Relaxed structures: Pnnm RuSb2(110) on Pbca ZnAs(010)

3 cells of RuSb2(110) on 2 of ZnAs(010), with [001] along [10-1]; the film is strained by +2.8% and −3.7% in the plane and +0.3% along its normal. The learned potential PET-MAD placed the film on the substrate, for up to three pairs of terminations. DFT then relaxed up to 6 Å on each side of the interface, with the rest of the substrate held and the rest of the film rigid, and the same atoms of each slab alone.

The interface (56 As, 30 Ru, 60 Sb and 56 Zn atoms), relaxed in r2SCAN+rVV10:
202
Lattice="5.6609 7.5307 0 -5.6609 7.5307 0 0 0 60.48" pbc="T T F"
As -0.797 3.019 7.055
As -3.63 8.275 7.055
As 2.031 8.275 7.055
As -0.797 10.55 7.055
Zn -2.422 4.708 7.743
Zn 3.239 4.708 7.743
Zn 0.408 6.588 7.737
Zn 0.408 14.118 7.737
As 0.787 4.324 8.398
As -2.044 6.973 8.398
As 3.617 6.973 8.398
As 0.787 11.855 8.398
Zn -0.062 1.324 8.69
Zn -0.062 8.854 8.69
Zn -2.889 9.966 8.69
Zn 2.772 9.966 8.69
Zn -0.184 4.753 10.623
Zn -3.013 6.544 10.624
Zn 2.648 6.544 10.624
Zn -0.184 12.284 10.623
As -2.038 2.996 10.932
As -4.869 8.3 10.931
As 0.792 8.3 10.931
As -2.038 10.527 10.932
As 2.053 4.53 11.975
As -0.777 6.766 11.975
As 4.884 6.766 11.975
As 2.053 12.061 11.975
Zn 0.22 2.761 12.277
Zn -2.61 8.535 12.277
Zn 3.051 8.535 12.277
Zn 0.22 10.291 12.277
Zn -2.61 4.77 14.212
Zn 3.051 4.77 14.212
Zn 0.22 6.526 14.212
Zn 0.22 14.057 14.212
As -0.777 3.001 14.514
As -3.608 8.295 14.514
As 2.053 8.295 14.514
As -0.777 10.531 14.514
As 0.777 4.53 15.582
As -2.053 6.766 15.582
As 3.608 6.766 15.582
As 0.777 12.061 15.582
Zn -0.22 1.005 15.884
Zn -0.22 8.535 15.884
Zn -3.051 10.291 15.884
Zn 2.61 10.291 15.884
Zn -0.22 4.77 17.819
Zn -3.051 6.526 17.819
Zn 2.61 6.526 17.819
Zn -0.22 12.301 17.819
As -2.053 3.001 18.121
As -4.884 8.295 18.121
As 0.777 8.295 18.121
As -2.053 10.531 18.121
As 2.053 4.53 19.189
As -0.777 6.766 19.189
As 4.884 6.766 19.189
As 2.053 12.061 19.189
Zn 0.22 2.761 19.491
Zn -2.61 8.535 19.491
Zn 3.051 8.535 19.491
Zn 0.22 10.291 19.491
Zn -2.61 4.77 21.427
Zn 3.051 4.77 21.427
Zn 0.22 6.526 21.427
Zn 0.22 14.057 21.427
As -0.777 3.001 21.729
As -3.608 8.295 21.729
As 2.053 8.295 21.729
As -0.777 10.531 21.729
As 0.777 4.53 22.797
As -2.053 6.766 22.797
As 3.608 6.766 22.797
As 0.777 12.061 22.797
Zn -0.22 1.005 23.099
Zn -0.22 8.535 23.099
Zn -3.051 10.291 23.099
Zn 2.61 10.291 23.099
Zn -0.22 4.77 25.034
Zn -3.051 6.526 25.034
Zn 2.61 6.526 25.034
Zn -0.22 12.301 25.034
As -2.053 3.001 25.336
As -4.884 8.295 25.336
As 0.777 8.295 25.336
As -2.053 10.531 25.336
As 2.09 4.544 26.405
As 4.905 6.747 26.429
As -0.809 6.765 26.377
As 2.032 12.055 26.419
Zn 0.279 2.8 26.598
Zn 3.086 8.523 26.629
Zn -2.625 8.543 26.694
Zn 0.18 10.275 26.819
Zn 0.406 13.845 28.61
As -0.847 3.139 28.689
Zn 3.075 4.663 28.675
Zn -2.695 4.925 28.717
Zn -0.057 6.569 28.703
As 1.939 8.271 28.739
As -3.573 8.237 28.936
As -0.749 10.571 29.211
Zn -0.25 0.997 29.815
As 0.832 4.478 29.822
As 3.506 6.807 29.869
Zn 2.513 10.277 30.078
As 0.856 12.093 30.318
As -2.125 6.82 30.387
Zn -3.186 10.154 30.45
Zn -0.211 8.481 30.493
Sb -1.38 2.02 31.931
Sb 1.9 7.447 32.036
Sb -0.311 5.046 32.16
Sb -3.727 9.435 33.02
Sb -1.909 11.877 33.111
Sb -0.016 14.415 33.333
Ru 1.603 5.669 33.921
Ru -3.15 7.011 33.937
Ru -0.262 3.149 33.972
Ru 3.479 8.146 34.019
Ru -1.223 9.509 34.04
Ru 0.59 11.994 33.966
Sb -2.459 4.547 34.669
Sb -0.559 7.092 34.735
Sb 1.354 9.585 34.703
Sb -0.77 1.569 36.005
Sb 1.118 4.068 35.984
Sb 2.987 6.544 36
Sb -4.019 7.514 36.327
Sb -2.144 10.022 36.345
Sb -0.258 12.516 36.337
Sb -2.36 4.505 37.598
Sb -0.473 7.015 37.598
Sb 1.414 9.525 37.598
Ru 0.223 4.622 38.386
Ru 2.11 7.132 38.386
Ru -2.605 8.39 38.39
Ru 3.997 9.642 38.386
Ru -0.718 10.9 38.39
Ru 1.169 13.41 38.39
Sb 0.92 2.234 39.175
Sb 2.807 4.744 39.175
Sb 4.694 7.254 39.175
Sb -3.088 6.793 40.446
Sb -1.201 9.303 40.446
Sb 0.686 11.813 40.446
Sb -0.669 5.257 40.792
Sb 1.218 7.767 40.792
Sb 3.105 10.277 40.792
Sb 0.976 2.285 42.061
Sb 2.863 4.796 42.061
Sb 4.75 7.306 42.061
Ru -3.988 7.423 42.85
Ru -2.101 9.933 42.85
Ru -0.214 12.444 42.85
Ru -1.156 3.66 42.853
Ru 0.731 6.171 42.853
Ru 2.618 8.681 42.853
Sb -3.292 5.035 43.639
Sb -1.405 7.545 43.639
Sb 0.482 10.056 43.639
Sb 0.248 4.574 44.91
Sb 2.135 7.084 44.91
Sb 4.022 9.594 44.91
Sb -4.881 8.058 45.256
Sb -2.994 10.569 45.256
Sb -1.107 13.079 45.256
Sb -3.235 5.087 46.525
Sb -1.348 7.597 46.525
Sb 0.538 10.107 46.525
Ru -0.652 5.204 47.313
Ru 1.235 7.714 47.313
Ru -3.481 8.972 47.317
Ru 3.122 10.225 47.313
Ru -1.594 11.482 47.317
Ru 0.293 13.993 47.317
Sb 0.044 2.816 48.102
Sb 1.931 5.327 48.102
Sb 3.818 7.837 48.102
Sb -3.927 7.338 49.369
Sb -2.04 9.848 49.369
Sb -0.153 12.358 49.369
Sb -1.534 5.763 49.75
Sb 0.353 8.273 49.75
Sb 2.24 10.783 49.75
Sb 0.151 2.785 50.961
Sb 2.038 5.295 50.961
Sb 3.925 7.805 50.961
Ru -4.824 7.903 51.722
Ru -2.938 10.413 51.722
Ru -1.051 12.923 51.722
Ru -2.029 4.156 51.83
Ru -0.142 6.666 51.83
Ru 1.745 9.176 51.83
Sb -2.284 8.025 52.518
Sb -0.397 10.535 52.518
Sb 1.49 13.045 52.518
Sb 0.001 4.619 53.532
Sb 1.888 7.129 53.532
Sb 3.774 9.639 53.532

The strained slab of Pnnm RuSb2(110) alone (30 Ru and 60 Sb atoms), relaxed in r2SCAN+rVV10:
90
Lattice="5.6609 7.5307 0 -5.6609 7.5307 0 0 0 35.84" pbc="T T F"
Sb 2.62 6.591 7.019
Sb -0.251 5.411 7.494
Sb 3.158 10.237 7.604
Sb -3.824 9.412 8.354
Sb -1.882 11.923 8.529
Sb 0.042 14.393 8.537
Ru -0.345 3.231 9.129
Ru 3.497 8.136 9.136
Ru 1.602 5.652 9.327
Ru -3.129 7.054 9.323
Ru -1.34 9.5 9.302
Ru 0.672 11.982 9.278
Sb -2.458 4.62 10.041
Sb -0.561 7.103 9.999
Sb 1.289 9.523 9.952
Sb -0.802 1.596 11.211
Sb 1.078 4.045 11.267
Sb 3.005 6.6 11.282
Sb -2.175 10.035 11.645
Sb -0.246 12.536 11.638
Sb -4.055 7.545 11.65
Sb -2.366 4.516 12.895
Sb -0.479 7.027 12.895
Sb 1.408 9.537 12.895
Ru 0.218 4.634 13.683
Ru 2.105 7.144 13.683
Ru -2.611 8.402 13.687
Ru 3.991 9.654 13.683
Ru -0.724 10.912 13.687
Ru 1.163 13.422 13.687
Sb 0.914 2.246 14.472
Sb 2.801 4.756 14.472
Sb 4.688 7.266 14.472
Sb -3.094 6.805 15.743
Sb -1.207 9.315 15.743
Sb 0.68 11.825 15.743
Sb -0.675 5.269 16.089
Sb 1.212 7.779 16.089
Sb 3.099 10.289 16.089
Sb 0.97 2.297 17.358
Sb 2.857 4.808 17.358
Sb 4.745 7.318 17.358
Ru -3.994 7.435 18.146
Ru -2.107 9.945 18.146
Ru -0.22 12.456 18.146
Ru -1.162 3.672 18.15
Ru 0.725 6.183 18.15
Ru 2.612 8.693 18.15
Sb -3.298 5.047 18.935
Sb -1.411 7.558 18.935
Sb 0.476 10.068 18.935
Sb 0.242 4.586 20.206
Sb 2.129 7.096 20.206
Sb 4.016 9.606 20.206
Sb -4.887 8.07 20.552
Sb -3 10.581 20.552
Sb -1.113 13.091 20.552
Sb -3.241 5.099 21.821
Sb -1.354 7.609 21.821
Sb 0.533 10.119 21.821
Ru -0.658 5.216 22.61
Ru 1.229 7.726 22.61
Ru -3.486 8.984 22.613
Ru 3.116 10.237 22.61
Ru -1.6 11.494 22.613
Ru 0.288 14.005 22.613
Sb 0.038 2.828 23.399
Sb 1.925 5.338 23.399
Sb 3.812 7.849 23.399
Sb -3.933 7.35 24.665
Sb -2.046 9.86 24.665
Sb -0.159 12.37 24.665
Sb -1.54 5.775 25.047
Sb 0.347 8.285 25.047
Sb 2.234 10.795 25.047
Sb 0.146 2.797 26.258
Sb 2.033 5.307 26.258
Sb 3.92 7.817 26.258
Ru -4.83 7.915 27.019
Ru -2.943 10.425 27.019
Ru -1.056 12.935 27.019
Ru -2.034 4.168 27.127
Ru -0.147 6.678 27.127
Ru 1.739 9.188 27.127
Sb -2.29 8.037 27.815
Sb -0.403 10.547 27.815
Sb 1.484 13.057 27.815
Sb -0.005 4.631 28.828
Sb 1.882 7.141 28.828
Sb 3.769 9.651 28.828
